Relaxed structures: amorphous SiO2/HfO2 with an oxide layer of 50% Al and 50% Sm

Each slab has the added oxide between SiO2 below and HfO2 above. Learned potentials melted, quenched and relaxed it. DFT then relaxed only its middle, for up to 12 steps.

A slab (Al4Hf24O108Si24Sm4), relaxed in r2SCAN:
164
Lattice="10.5 0 0 0 10.5 0 0 0 29" pbc="T T F"
O 0.461 9.756 5.188
O 0.655 1.933 5.293
O 9.621 7.134 5.383
O 3.019 0.403 5.62
O 9.746 4.379 5.687
Si 1.363 0.512 5.797
Si 9.87 8.713 5.881
O 8.379 9.39 5.871
Si 10.28 2.947 6.278
Si 9.252 5.818 6.331
O 5.738 10.232 6.3
O 7.651 5.815 6.736
O 3.642 8.702 6.739
Si 4.124 10.233 6.678
O 8.962 2.128 6.816
O 4.944 6.432 6.814
Si 7.14 9.61 6.928
O 2.16 6.698 7.277
O 0.056 8.493 7.334
O 1.25 0.537 7.413
Si 3.674 7.267 7.449
Si 6.43 6.566 7.529
O 0.745 3.134 7.593
O 6.796 8.162 7.592
O 10.139 5.967 7.687
Si 0.728 7.141 7.929
O 7.773 0.113 8.042
O 4.055 0.388 8.171
Si 8.644 1.46 8.268
Si 0.999 1.764 8.45
O 7.638 2.498 9.015
O 3.961 7.389 9.044
O 10.046 1.36 9.112
O 6.143 5.999 9.05
O 2.337 1.982 9.31
Si 3.77 1.194 9.554
O 1.131 6.851 9.566
O 5.083 2.152 9.683
Si 4.808 6.396 9.919
Si 6.58 2.376 10.238
O 3.552 5.406 10.409
Si 1.932 5.87 10.673
O 1.108 4.459 10.813
O 3.6 0.36 10.893
O 7.262 1.162 11.168
O 6.587 3.636 11.241
O 5.253 6.989 11.331
O 9.251 9.819 11.701
O 7.76 6.796 11.756
O 6.657 9.229 11.759
O 1.411 9.613 12.011
Al 2.394 0.541 12.131
O 1.396 1.969 12.055
Sm 9.691 5.977 12.141
O 1.734 6.537 12.141
Si 7.762 10.36 12.078
Si 0.851 3.447 12.172
O 9.717 3.581 12.246
Si 6.519 7.683 12.176
Sm 4.998 4.837 12.596
O 4.039 2.902 12.66
Si 10.495 9.45 12.726
Sm 7.785 2.712 13.036
O 10.166 7.963 13.35
O 1.401 4.292 13.443
O 7.832 0.445 13.566
O 5.988 7.524 13.675
O 3.365 0.647 13.826
O 6.686 4.553 13.936
Al 1.975 5.886 13.888
Si 4.272 2.079 13.993
O 0.045 10.494 13.963
O 3.701 6.026 14.096
O 5.814 1.859 14.314
O 9.328 5.734 14.288
Al 4.574 7.424 14.706
O 3.453 8.723 14.823
Al 10 7.277 15.07
O 3.575 2.823 15.251
O 8.445 3.009 15.3
Si 3.243 10.224 15.29
O 1.161 6.454 15.404
Hf 7.838 4.977 15.459
Si 0.191 10.239 15.564
O 1.774 0.069 15.889
Sm 7.2 0.958 15.872
O 8.217 7.042 16.023
O 10.262 8.766 15.967
O 9.744 0.904 16.184
O 5.454 7.208 16.236
O 4.396 0.259 16.295
Hf 10.175 2.921 16.488
O 1.502 3.839 16.492
O 7.052 9.403 16.485
Si 3.092 3.459 16.61
Si 6.918 7.857 16.591
O 3.706 4.932 16.899
O 9.425 4.735 16.95
O 6.751 5.09 17.226
Hf 1.613 5.916 17.499
O 6.396 1.781 17.934
O 3.325 2.447 17.873
O 3.181 7.117 18.057
Hf 5.031 5.912 18.179
O 10.402 6.8 18.239
O 6.944 7.373 18.201
Hf 4.554 0.686 18.305
O 10.063 2.443 18.297
Hf 8.462 5.805 18.407
O 0.423 9.951 18.914
O 3.018 10.125 18.919
O 1.969 4.719 19.055
O 5.451 9.632 19.203
O 4.92 4.322 19.362
Hf 6.697 2.873 19.634
O 7.902 4.428 19.561
Hf 10.174 1.094 19.666
Hf 10.264 8.299 19.675
Hf 3.345 8.387 19.672
Hf 3.043 3.267 19.777
Hf 6.988 8.65 19.845
O 8.607 9.694 19.79
O 4.819 1.85 20.137
O 5.012 7.128 20.053
O 1.506 1.899 20.236
O 8.521 7.095 20.153
O 1.562 7.547 20.234
O 8.3 1.771 20.257
O 3.214 3.124 21.847
O 6.716 3.125 21.848
O 10.217 3.123 21.85
O 3.217 8.374 21.845
O 6.72 8.376 21.844
O 10.219 8.375 21.843
O 3.216 0.597 22.04
O 6.718 0.599 22.042
O 10.216 0.596 22.044
O 3.217 5.848 22.043
O 6.715 5.847 22.042
O 10.214 5.847 22.044
Hf 1.466 1.711 22.332
Hf 4.967 1.712 22.329
Hf 8.468 1.712 22.333
Hf 1.466 6.961 22.328
Hf 4.966 6.963 22.329
Hf 8.464 6.961 22.33
Hf 3.216 4.375 23.432
Hf 6.714 4.375 23.432
Hf 10.215 4.375 23.434
Hf 3.216 9.625 23.43
Hf 6.717 9.626 23.43
Hf 10.216 9.623 23.431
O 1.466 3.079 23.805
O 4.965 3.079 23.802
O 8.467 3.08 23.805
O 1.466 8.329 23.799
O 4.968 8.331 23.8
O 8.466 8.33 23.801
O 1.467 0.27 23.857
O 4.966 0.271 23.854
O 8.466 0.272 23.859
O 1.466 5.521 23.855
O 4.966 5.521 23.857
O 8.462 5.521 23.858

A slab (Al4Hf24O108Si24Sm4), relaxed in r2SCAN:
164
Lattice="10.5 0 0 0 10.5 0 0 0 29" pbc="T T F"
O 3.448 8.718 5.2
O 6.03 9.548 5.33
O 0.634 7.739 5.355
O 8.596 8.468 5.689
O 4.009 0.845 5.797
Si 2.166 7.961 5.926
Si 4.506 9.771 5.912
O 7.993 0.663 5.962
O 9.42 3.087 6.08
Si 7.485 9.611 6.103
O 9.349 5.873 6.172
O 2.666 6.396 6.152
Si 9.773 7.464 6.245
O 10.472 0.589 6.346
O 3.148 3.468 6.264
Si 9.185 1.55 6.64
Si 3.411 1.947 6.859
Si 9.834 4.478 6.885
Si 2.521 4.906 6.86
O 0.948 4.583 7.034
O 1.863 9.152 7.04
Si 1.078 0.036 7.402
O 2.069 1.305 7.517
O 4.611 9.432 7.509
O 7.209 9.273 7.666
O 10.144 7.732 7.821
O 8.902 1.745 8.24
O 4.399 2.02 8.157
O 3.348 5.159 8.218
O 9.188 4.302 8.374
Si 5.838 8.989 8.464
O 0.243 10.16 8.742
O 5.655 7.423 8.852
O 5.798 5.064 9.033
Si 4.585 6.104 8.96
Si 8.711 3.01 9.248
Si 0.003 8.587 9.185
O 7.138 2.978 9.604
Si 3.876 2.206 9.736
O 1.316 7.862 9.842
O 5.949 9.816 9.805
O 2.327 2.568 10.144
Si 6.107 4.025 10.214
O 3.669 6.544 10.194
O 9.369 8.65 10.341
O 4.687 3.353 10.496
O 4.207 0.946 10.699
O 9.43 3.088 10.673
Si 2.64 7.649 10.744
O 3.452 9.043 10.671
Si 4.736 9.963 10.825
O 6.561 4.721 11.582
Si 2.119 3.148 11.672
O 2.246 4.739 11.671
Si 9.181 9.223 11.864
O 8.885 0.277 12.016
Si 9.629 3.521 12.245
O 5.824 7.12 12.211
O 2.392 7.197 12.279
O 5.479 9.778 12.257
O 0.652 2.745 12.398
O 9.735 5.067 12.519
O 7.913 8.476 12.583
O 2.965 2.455 12.835
Si 5.909 5.576 12.784
O 10.475 8.774 12.771
Si 2.753 5.684 12.908
Si 6.337 8.479 12.877
O 4.328 5.407 13.182
O 8.72 2.747 13.348
O 2.322 0.187 13.626
Al 8.85 1.014 13.613
Sm 4.51 0.952 13.721
O 5.778 2.607 13.676
Al 1.473 1.772 13.824
Sm 10.494 6.624 13.955
Al 0.923 9.726 13.965
O 10.484 0.733 14.243
O 6.71 5.426 14.163
O 1.93 5.591 14.248
O 5.863 8.628 14.399
O 7.693 0.44 14.798
O 1.268 8.571 15.182
O 1.765 2.688 15.268
Sm 6.803 3.299 15.292
Sm 5.282 6.508 15.737
O 9.496 7.169 15.741
O 5.1 0.595 15.927
Hf 6.64 9.73 15.991
O 4.947 4.332 16.199
O 10.155 4.196 16.256
Si 1.049 3.404 16.484
O 6.978 7.822 16.541
O 3.662 7.816 16.654
Hf 1.828 8.687 17.064
Hf 8.881 7.74 17.425
O 2.025 4.354 17.453
O 2.693 10.327 17.506
O 0.594 2.204 17.602
O 7.836 5.706 17.628
O 7.98 9.914 17.565
Hf 4.437 0.724 17.849
O 5.758 2.477 17.773
O 10.419 9.285 17.769
O 8.496 2.512 17.894
O 5.362 9.364 17.94
Hf 4.275 4.022 18.07
Hf 9.31 4.488 18.128
O 5.025 6.099 18.104
Hf 9.595 0.704 18.259
O 10.35 6.37 18.392
Al 4.309 7.762 18.364
O 3.299 2.224 18.517
O 2.546 7.531 18.869
Hf 1.596 5.833 19.326
Hf 6.993 2.5 19.394
Hf 1.57 2.631 19.402
Hf 6.709 5.995 19.354
O 7.886 7.76 19.378
Hf 6.828 9.515 19.414
O 5.46 0.739 19.747
O 8.084 0.695 19.689
O 0.201 4.172 19.728
O 7.972 4.316 19.711
O 0.282 1.009 19.819
O 5.496 4.179 19.758
O 2.845 4.389 19.755
O 5.347 7.819 19.873
O 1.328 2.54 21.477
O 6.578 2.53 21.478
O 1.331 6.028 21.472
O 6.58 6.032 21.475
O 1.33 9.531 21.476
O 6.581 9.526 21.477
O 4.053 2.529 21.671
O 9.301 2.534 21.668
O 4.055 6.029 21.668
O 9.304 6.032 21.665
O 4.054 9.528 21.668
O 9.306 9.534 21.671
Hf 5.169 0.779 21.961
Hf 10.419 0.785 21.961
Hf 5.17 4.28 21.96
Hf 10.421 4.283 21.958
Hf 5.173 7.779 21.961
Hf 10.421 7.78 21.956
Hf 2.584 2.531 23.059
Hf 7.835 2.531 23.061
Hf 2.585 6.028 23.056
Hf 7.838 6.029 23.058
Hf 2.586 9.528 23.058
Hf 7.836 9.529 23.06
O 1.292 0.786 23.43
O 6.542 0.78 23.431
O 1.293 4.286 23.434
O 6.544 4.283 23.431
O 1.294 7.78 23.428
O 6.545 7.781 23.434
O 3.732 0.777 23.484
O 8.982 0.782 23.486
O 3.735 4.279 23.485
O 8.985 4.281 23.484
O 3.735 7.778 23.485
O 8.986 7.779 23.481

A slab (Al4Hf24O108Si24Sm4), relaxed in r2SCAN:
164
Lattice="10.5 0 0 0 10.5 0 0 0 29" pbc="T T F"
O 0.962 0.732 5.341
O 6.463 9.793 5.288
O 8.982 10.395 5.349
O 8.366 7.775 5.526
O 3.79 0.089 5.569
O 9.45 2.54 5.59
O 7.145 3.904 5.669
Si 9.97 1.032 5.949
O 9.337 5.275 5.899
Si 7.912 9.303 5.867
O 4.889 5.607 5.972
O 4.597 8.189 6.016
Si 5.062 9.721 6.126
Si 2.286 0.317 6.205
O 4.737 3.018 6.212
Si 8.681 3.822 6.237
Si 5.747 4.28 6.404
Si 9.066 6.73 6.581
Si 4.341 6.861 6.877
O 0.046 7.358 6.911
O 1.889 9.407 6.917
O 2.49 1.681 7.079
O 2.732 6.909 7.222
Si 3.699 2.698 7.402
Si 1.471 7.931 7.474
O 7.829 9.237 7.501
O 9.979 0.842 7.565
O 5.452 10.163 7.665
O 8.011 6.479 7.84
O 8.748 3.639 7.856
O 3.157 4.156 7.942
O 6.177 4.528 7.954
O 5.326 6.929 8.186
O 4.516 2.015 8.62
O 0.675 4.201 8.581
Si 6.609 5.971 8.561
Si 6.807 9.943 8.555
O 7.647 0.811 8.906
Si 9.286 0.799 9.018
Si 9.732 3.663 9.128
O 1.172 8.177 9.067
Si 2.154 4.159 9.227
O 9.748 9.951 9.748
O 9.76 2.166 9.763
O 2.465 2.765 10.047
O 9.362 7.35 10.04
O 6.513 9.354 10.047
Si 3.876 1.975 10.095
O 7.006 6.034 10.112
Si 10.483 8.535 10.145
O 9.244 4.674 10.263
O 2.436 5.328 10.276
O 3.604 0.487 10.727
Si 8.57 6.085 10.66
O 4.991 2.639 11.063
O 4.073 6.853 11.506
O 0.487 8.703 11.64
Si 6.636 9.787 11.606
Si 2.849 5.751 11.786
O 6.729 0.885 11.947
O 5.001 9.274 12.147
O 8.482 6.17 12.243
Si 3.707 10.47 12.251
Si 5.638 2.027 12.4
O 7.685 8.976 12.458
O 3.612 4.565 12.617
O 1.64 6.295 12.639
Si 4.672 7.66 12.741
O 2.482 10.084 13.116
O 4.534 1.056 13.157
Al 7.756 7.366 13.187
O 5.793 3.246 13.45
O 6.024 7.238 13.493
Sm 1.259 8.236 13.562
Si 4.322 4.021 13.947
O 3.587 7.788 13.894
O 8.621 7.294 14.722
O 3.469 2.99 14.803
O 4.962 5.127 14.981
Sm 3.857 0.98 15.626
O 8.165 4.37 15.637
O 0.076 9.669 15.694
Sm 4.831 7.697 15.799
O 0.084 2.372 15.937
O 3.05 9.255 16.029
O 8.266 0.664 16.135
Al 9.972 0.785 16.134
Al 9.778 3.858 16.143
O 10.423 5.478 16.132
Al 8.635 6.104 16.064
O 6.108 9.574 16.12
O 5.946 2.119 16.166
Hf 6.181 4.039 16.207
Sm 8.259 8.898 16.241
O 6.819 6.471 16.634
O 2.123 1.038 17.108
Hf 1.57 9.511 17.215
Hf 6.615 0.683 17.421
O 9.21 7.162 17.543
O 4.701 0.59 17.848
O 4.715 4.431 17.758
O 1.626 7.534 17.801
O 10.305 0.501 17.929
O 1.924 4.064 17.891
O 9.812 3.821 17.989
O 4.544 7.361 18.034
O 7.13 4.204 18.069
Hf 0.794 5.76 18.133
Hf 0.96 2.324 18.199
Hf 5.942 5.92 18.508
O 7.802 9.562 18.53
O 7.64 1.794 18.954
O 2.313 9.579 19.139
Hf 8.435 3.704 19.442
Hf 3.495 4.029 19.418
Hf 9.039 0.384 19.528
Hf 8.842 7.501 19.502
Hf 3.24 7.719 19.486
Hf 3.717 0.581 19.558
O 2.309 2.18 19.608
O 2.32 5.836 19.574
O 7.487 6.087 19.741
O 10.109 5.922 19.829
O 10.013 2.245 19.951
O 4.764 2.367 20.026
O 9.973 9.153 20.033
O 4.755 5.652 20.082
O 4.647 9.264 20.072
O 3.569 0.518 21.647
O 8.822 0.523 21.632
O 8.822 4.019 21.633
O 3.572 7.505 21.646
O 8.824 7.517 21.63
O 3.57 4.007 21.653
O 0.847 0.519 21.842
O 6.093 0.519 21.83
O 0.848 4.018 21.845
O 6.095 4.017 21.836
O 0.85 7.52 21.837
O 6.096 7.516 21.826
Hf 4.975 2.267 22.132
Hf 10.232 2.27 22.124
Hf 4.977 5.765 22.131
Hf 10.233 5.77 22.12
Hf 4.979 9.266 22.123
Hf 10.234 9.269 22.121
Hf 2.315 0.515 23.233
Hf 7.563 0.52 23.215
Hf 2.313 4.014 23.237
Hf 7.566 4.02 23.218
Hf 2.314 7.515 23.231
Hf 7.566 7.519 23.212
O 3.606 2.26 23.61
O 8.853 2.273 23.59
O 3.605 5.764 23.605
O 8.854 5.773 23.584
O 3.606 9.261 23.594
O 6.415 9.269 23.645
O 8.854 9.27 23.582
O 1.163 2.267 23.661
O 6.414 2.269 23.652
O 1.162 5.77 23.657
O 6.415 5.773 23.652
O 1.163 9.267 23.659

A slab (Al4Hf24O108Si24Sm4), relaxed in r2SCAN:
164
Lattice="10.5 0 0 0 10.5 0 0 0 29" pbc="T T F"
O 3.967 4.629 5.302
O 3.258 1.998 5.537
O 1.226 3.705 5.593
O 4.621 7.228 5.635
Si 2.859 3.557 5.897
O 6.643 5.344 5.965
Si 5.016 5.669 6.049
O 9.304 4.615 6.345
O 6.356 9.007 6.299
O 9.648 1.973 6.365
O 8.404 7.239 6.403
O 3.869 9.921 6.354
O 8.76 9.915 6.526
Si 10.417 3.417 6.575
Si 4.815 8.59 6.569
Si 8.084 5.656 6.73
Si 3.644 0.997 6.784
Si 7.81 8.662 6.931
Si 8.967 0.831 7.314
O 5.014 1.647 7.372
O 2.965 3.715 7.508
O 4.716 5.544 7.627
O 2.458 1.23 7.926
O 7.546 1.38 7.872
O 0.539 3.223 8.094
O 4.599 8.04 8.098
O 2.336 6.853 8.282
O 8.011 5.58 8.358
Si 6.07 1.26 8.519
Si 2.073 2.758 8.46
Si 3.93 6.607 8.524
O 9.85 0.458 8.608
O 7.625 8.585 8.564
O 5.637 10.237 8.888
O 10.43 6.488 9.082
O 0.984 8.976 9.174
Si 1.242 7.399 9.37
Si 8.949 6.1 9.592
Si 6.46 9.029 9.646
Si 0.174 10.255 9.818
O 5.922 2.057 9.906
O 2.58 3.104 9.928
O 3.827 5.651 9.852
O 5.652 7.748 10.321
Si 3.384 4.303 10.643
O 8.907 4.828 10.558
O 8.486 7.297 10.578
O 0.834 0.898 10.792
O 1.737 7.236 10.927
O 9.816 9.519 10.944
O 7.279 9.578 10.943
O 4.702 3.797 11.35
Si 5.825 2.641 11.416
Si 8.566 8.684 11.413
O 7.267 3.288 11.758
O 2.305 4.818 11.774
Si 5.618 7.05 11.813
Si 7.967 4.735 11.873
O 6.723 5.849 11.945
Si 2.499 6.429 12.105
O 4.087 6.66 12.171
Si 1.03 0.823 12.469
O 5.448 1.774 12.711
O 1.835 9.995 12.79
O 5.877 8.209 12.917
O 1.582 2.243 12.965
O 9.102 4.695 13.038
O 8.827 8.397 12.961
O 10.131 0.585 13.565
O 1.807 6.495 13.56
Sm 0.869 4.1 13.733
Al 6.153 2.318 14.204
Sm 0.791 8.823 14.329
Si 5.306 8.416 14.441
O 7.564 1.249 14.495
Al 8.196 7.91 14.491
O 6.733 3.908 14.558
Si 9.224 1.343 14.716
O 9.623 2.918 14.705
Al 8.409 4.419 14.712
O 8.087 6.221 14.704
O 4.415 9.7 14.732
O 4.577 7.026 14.918
O 6.698 8.426 15.274
O 9.328 8.664 15.586
O 5.426 1.728 15.784
Hf 2.975 6.101 15.814
O 1.61 7.48 15.911
O 1.784 10.298 15.87
Hf 3.604 0.495 16.016
O 1.813 4.374 15.96
Sm 6.417 5.999 16.148
O 9.045 0.735 16.244
Al 7.152 1.037 16.338
O 4.556 4.646 16.311
O 8.536 4.514 16.487
Hf 8.595 9.049 17.419
O 3.325 2.108 17.536
O 6.879 10.257 17.512
O 3.475 6.931 17.595
O 7.048 2.27 17.704
Hf 5.097 3.348 17.703
O 7.397 7.422 17.715
Sm 1.949 8.757 17.717
O 3.841 10.096 17.685
O 10.428 2.704 18.007
Hf 1.794 3.582 17.987
O 10.283 8.086 18.067
Hf 8.561 3.655 18.203
O 6.495 4.784 18.335
O 1.259 5.321 18.75
O 3.64 4.343 18.81
O 8.94 10.419 19.034
O 1.616 0.018 19.224
O 8.896 5.247 19.336
Hf 3.594 0.835 19.389
Hf 6.899 0.811 19.377
Hf 10.485 1.178 19.447
Hf 3.374 6.209 19.429
Hf 7.081 6.45 19.427
Hf 10.389 6.672 19.444
O 5.219 2.298 19.625
O 5.181 7.087 19.842
O 5.262 10.319 19.837
O 8.614 2.332 19.917
O 1.762 2.478 19.854
O 1.803 7.555 19.888
O 8.629 7.682 20.007
O 3.464 1.163 21.545
O 6.96 1.165 21.543
O 10.459 1.163 21.54
O 3.463 6.413 21.543
O 6.957 6.414 21.545
O 10.461 6.412 21.541
O 3.464 3.69 21.736
O 6.958 3.691 21.738
O 10.463 3.688 21.736
O 3.464 8.94 21.737
O 6.959 8.942 21.735
O 10.461 8.94 21.736
Hf 1.714 2.574 22.023
Hf 5.211 2.573 22.028
Hf 8.71 2.575 22.025
Hf 1.712 7.826 22.022
Hf 5.212 7.823 22.026
Hf 8.71 7.825 22.025
Hf 3.463 5.16 23.127
Hf 6.96 5.159 23.129
Hf 10.463 5.16 23.124
Hf 3.464 10.409 23.128
Hf 6.962 10.411 23.127
Hf 10.462 10.413 23.125
O 1.708 1.206 23.497
O 5.215 1.204 23.503
O 8.714 1.204 23.5
O 1.709 6.454 23.494
O 5.211 6.453 23.501
O 8.713 6.451 23.495
O 1.714 9.264 23.549
O 1.715 4.012 23.551
O 5.21 4.01 23.558
O 8.711 4.01 23.551
O 5.212 9.261 23.554
O 8.711 9.262 23.551

A slab (Al4Hf24O108Si24Sm4), relaxed in r2SCAN:
164
Lattice="10.5 0 0 0 10.5 0 0 0 29" pbc="T T F"
O 2.502 4.258 5.091
O 5.231 5.897 5.313
O 10.445 3.09 5.51
Si 3.899 4.96 5.741
O 7.493 2.953 5.935
O 7.966 6.501 5.97
Si 1.437 3.488 6.104
O 4.702 3.563 6.068
Si 9.06 3.06 6.45
Si 6.396 6.218 6.457
O 0.376 6.528 6.483
O 3.147 6.063 6.713
O 2.119 2.193 6.768
Si 6.14 3.351 6.817
Si 9.309 6.097 6.853
O 9.16 4.525 7.094
O 5.918 7.503 7.313
O 6.425 4.864 7.394
Si 1.668 5.991 7.403
O 9.197 1.808 7.483
O 1.319 4.409 7.464
O 5.834 2.175 7.887
O 3.481 0.656 8.133
O 5.696 10.062 8.052
Si 2.323 1.757 8.321
O 9.209 6.753 8.301
Si 6.169 8.598 8.472
Si 5.029 0.92 8.552
O 7.749 8.847 8.664
O 0.892 1.212 8.842
O 1.892 6.64 8.883
Si 9.854 1.72 8.966
Si 8.88 7.915 9.349
O 2.942 2.794 9.409
O 9.06 0.641 9.804
O 9.575 3.088 9.788
O 5.588 7.959 9.814
O 10.139 8.854 9.76
O 4.932 1.232 10.164
O 0.98 4.599 10.253
Si 1.559 6.086 10.404
Si 3.856 2.352 10.691
O 8.449 7.094 10.701
Si 9.863 10.118 10.76
Si 10.322 3.798 11.019
O 4.674 3.651 11.155
O 0.48 6.901 11.321
O 0.722 0.244 11.386
O 2.8 5.884 11.438
Si 5.529 7.65 11.392
O 5.763 6.036 11.637
O 4.022 8.222 11.712
Si 9.466 6.514 11.821
O 2.878 1.792 11.869
O 9.414 4.866 11.864
O 8.828 9.805 11.895
O 0.391 2.728 12.109
Si 5.391 4.594 12.246
O 6.535 8.436 12.324
Si 1.366 1.365 12.358
Al 7.482 9.714 12.914
O 6.491 3.682 13.007
Si 2.782 5.664 13.048
Si 3.378 8.607 13.127
O 9.128 7.088 13.29
O 2.275 9.709 13.285
O 4.242 4.929 13.397
O 6.524 0.417 13.764
O 1.773 4.696 13.799
O 2.883 7.128 13.773
O 1.207 1.26 13.975
O 4.544 8.971 14.19
O 8.58 9.531 14.366
O 8.681 1.825 14.537
Hf 6.69 2.456 14.54
Si 9.466 8.075 14.551
O 0.479 8.448 14.619
Sm 0.135 3.341 14.775
Al 1.3 10.023 14.856
Al 5.222 10.415 14.923
O 4.816 1.633 14.987
Sm 3.663 3.569 15.312
Si 8.863 0.412 15.361
O 5.98 3.792 15.822
O 10.363 0.177 15.898
O 8.78 7.569 15.902
Sm 3.868 7.587 15.995
O 9.25 4.307 16.118
O 2.396 9.578 16.241
O 1.784 3.334 16.308
O 5.836 6.585 16.283
O 5.345 9.611 16.475
O 7.869 0.384 16.597
Al 7.341 7.27 16.753
O 3.589 5.37 16.891
Hf 5.757 4.831 17.562
O 7.652 5.961 17.878
Hf 9.238 4.539 18.038
O 0.549 5.606 18.021
O 4.149 3.292 18.083
Hf 2.076 4.244 18.12
O 0.544 8.236 18.137
O 7.247 8.449 18.123
Sm 9.3 9.75 18.105
O 0.241 3.117 18.242
O 7.337 3.511 18.204
O 3.884 8.169 18.193
Hf 2.144 9.491 18.247
Hf 5.466 9.652 18.449
O 0.851 0.356 18.763
O 3.671 0.222 18.894
O 6.024 0.898 19.185
O 5.567 5.943 19.369
O 8.928 0.901 19.512
Hf 4.136 2.054 19.641
Hf 0.515 6.935 19.637
Hf 7.426 2.249 19.73
O 2.379 5.771 19.678
Hf 7.554 7.094 19.739
Hf 0.202 1.923 19.766
O 9.219 5.933 19.798
Hf 3.932 7 19.844
O 2.219 2.912 19.973
O 9.102 8.438 20.149
O 2.192 8.387 20.19
O 5.65 8.466 20.206
O 5.661 3.196 20.318
O 9.159 3.31 20.256
O 0.424 2.02 21.855
O 3.921 2.02 21.855
O 7.424 2.022 21.854
O 0.425 7.27 21.857
O 3.923 7.27 21.858
O 7.427 7.271 21.857
O 7.429 4.549 22.049
O 7.428 9.797 22.048
O 0.43 4.547 22.052
O 3.928 4.546 22.051
O 0.428 9.796 22.051
O 3.927 9.796 22.051
Hf 2.178 3.432 22.341
Hf 5.678 3.433 22.339
Hf 9.178 3.434 22.339
Hf 2.177 8.682 22.343
Hf 5.678 8.684 22.34
Hf 9.177 8.683 22.341
Hf 0.428 0.769 23.439
Hf 3.928 0.769 23.439
Hf 7.429 0.77 23.438
Hf 0.43 6.018 23.442
Hf 3.93 6.017 23.442
Hf 7.43 6.018 23.441
O 2.174 2.062 23.814
O 5.675 2.063 23.81
O 9.175 2.063 23.811
O 2.175 7.312 23.817
O 5.676 7.313 23.813
O 9.178 7.313 23.814
O 2.181 4.87 23.866
O 5.681 4.872 23.865
O 9.179 4.872 23.865
O 2.179 10.121 23.865
O 5.68 10.122 23.864
O 9.178 10.121 23.865

A slab (Al4Hf24O108Si24Sm4), relaxed in r2SCAN:
164
Lattice="10.5 0 0 0 10.5 0 0 0 29" pbc="T T F"
O 4.016 4.548 5.368
O 9.2 5.596 5.44
O 5.059 8.904 5.449
O 1.372 5.433 5.487
O 3.246 7.139 5.548
O 6.581 5.103 5.574
O 7.426 7.683 5.613
O 5.934 2.507 5.732
O 7.062 10.428 5.686
O 8.515 2.015 5.835
O 2.529 9.743 5.826
O 0.161 3.307 6.008
Si 5.436 4.038 6.04
Si 2.9 5.617 5.955
Si 7.759 6.128 6.022
O 0.315 0.647 6.138
Si 3.629 8.592 6.119
Si 6.535 8.962 6.115
Si 0.003 4.905 6.161
Si 7.073 1.446 6.265
Si 9.963 1.967 6.538
Si 1.467 10.311 6.911
O 2.956 5.472 7.581
O 7.894 6.068 7.633
O 0.84 8.974 7.629
O 5.168 4.098 7.655
O 10.377 5.223 7.76
O 3.792 8.636 7.755
O 6.391 8.9 7.754
O 7.075 1.338 7.884
O 2.117 0.875 7.985
O 5.305 6.587 8.114
O 9.82 1.981 8.158
Si 4.356 5.309 8.379
O 4.625 1.343 8.463
Si 5.158 8.145 8.496
Si 9.157 5.873 8.613
Si 10.448 8.769 8.982
Si 3.127 1.391 9.098
Si 6.097 1.727 9.117
O 9.388 9.995 9.079
O 9.729 7.321 9.15
O 2.632 2.908 9.395
Si 9.615 1.071 9.544
O 6.555 3.203 9.818
O 8.757 4.86 9.777
O 3.991 5.171 9.904
O 5.192 8.046 10.117
O 6.191 0.649 10.327
O 1.01 8.837 10.258
O 2.96 0.357 10.353
O 0.454 0.918 10.497
O 8.455 1.64 10.518
Si 3.083 3.972 10.532
Si 7.466 4.335 10.613
O 6.553 5.657 10.87
Si 1.548 10.29 10.936
O 4.198 3.123 11.322
O 1.915 4.715 11.298
Si 5.846 7.095 11.306
Si 7.156 1.137 11.545
O 8.205 3.788 12.006
O 6.993 7.98 11.982
Sm 1.305 6.626 12.074
O 7.963 0.115 12.434
O 4.709 6.696 12.407
O 1.753 9.828 12.441
O 6.005 1.845 12.573
O 9.864 5.712 12.679
Si 4.663 2.805 12.822
O 0.321 3.162 13.028
Si 9.488 4.115 13.006
Al 7.785 9.047 13.044
O 3.117 2.479 13.476
O 5.199 4.047 13.664
O 9.285 8.288 13.655
Al 5.244 5.733 13.792
Si 1.738 3.283 13.921
O 1.996 4.903 14.082
O 1.736 7.53 14.073
Al 1.934 9.323 14.077
O 6.755 6.466 14.339
Hf 8.669 6.435 14.379
O 8.924 4.386 14.52
O 7.27 9.324 14.738
O 3.487 9.556 14.903
O 0.668 9.92 15.102
O 4.336 6.366 15.184
O 1.333 2.738 15.405
Hf 2.451 6.286 15.518
Hf 9.322 9.617 15.484
Sm 5.54 8.347 15.56
O 8.654 0.981 15.801
O 8.865 7.356 16.129
Al 3.138 9.645 16.614
O 2.478 7.943 16.767
Hf 8.368 2.412 17.057
Hf 0.965 3.31 17.214
O 1.901 5.176 17.162
O 4.825 9.885 17.165
O 6.583 3.293 17.402
O 9.517 4.196 17.457
O 9.712 9.294 17.557
O 6.44 7.99 17.797
O 2.128 10.198 17.889
O 10.207 1.868 17.985
Hf 8.484 7.729 18.068
O 2.548 2.928 18.306
Hf 1.266 8.16 18.434
O 7.484 1.128 18.541
O 10.178 6.8 18.648
O 4.614 5.878 18.703
Hf 5.995 10.007 18.803
Hf 6.138 2.831 19.207
Hf 2.836 4.962 19.177
Sm 9.534 0.236 19.305
O 4.965 1.141 19.3
Hf 9.482 4.978 19.334
O 7.75 6.236 19.287
O 2.237 6.836 19.371
Sm 2.781 1.059 19.463
Hf 5.865 6.946 19.578
O 7.828 9.087 19.689
O 0.819 4.185 19.772
O 7.958 3.615 19.878
O 4.436 3.698 19.936
O 4.803 8.761 19.854
O 0.845 9.384 19.942
O 2.674 5.175 21.508
O 6.176 5.176 21.507
O 9.674 5.175 21.506
O 2.673 10.427 21.519
O 6.176 10.426 21.517
O 9.673 10.427 21.522
O 2.675 2.646 21.706
O 6.172 2.647 21.707
O 9.673 2.648 21.708
O 2.674 7.901 21.711
O 6.173 7.9 21.71
O 9.674 7.9 21.712
Hf 0.924 3.761 21.988
Hf 4.423 3.76 21.991
Hf 7.922 3.762 21.989
Hf 0.924 9.014 22.004
Hf 4.425 9.013 22.001
Hf 7.924 9.014 22.002
Hf 2.674 1.177 23.101
Hf 6.173 1.175 23.1
Hf 9.672 1.179 23.102
Hf 2.673 6.422 23.093
Hf 6.173 6.423 23.093
Hf 9.673 6.421 23.093
O 0.924 2.323 23.518
O 4.422 2.321 23.521
O 7.921 2.323 23.519
O 0.923 5.127 23.463
O 4.425 5.126 23.464
O 7.926 5.128 23.463
O 0.924 7.567 23.522
O 4.422 7.567 23.523
O 7.921 7.567 23.522
O 0.925 10.381 23.478
O 4.428 10.379 23.475
O 7.922 10.38 23.478
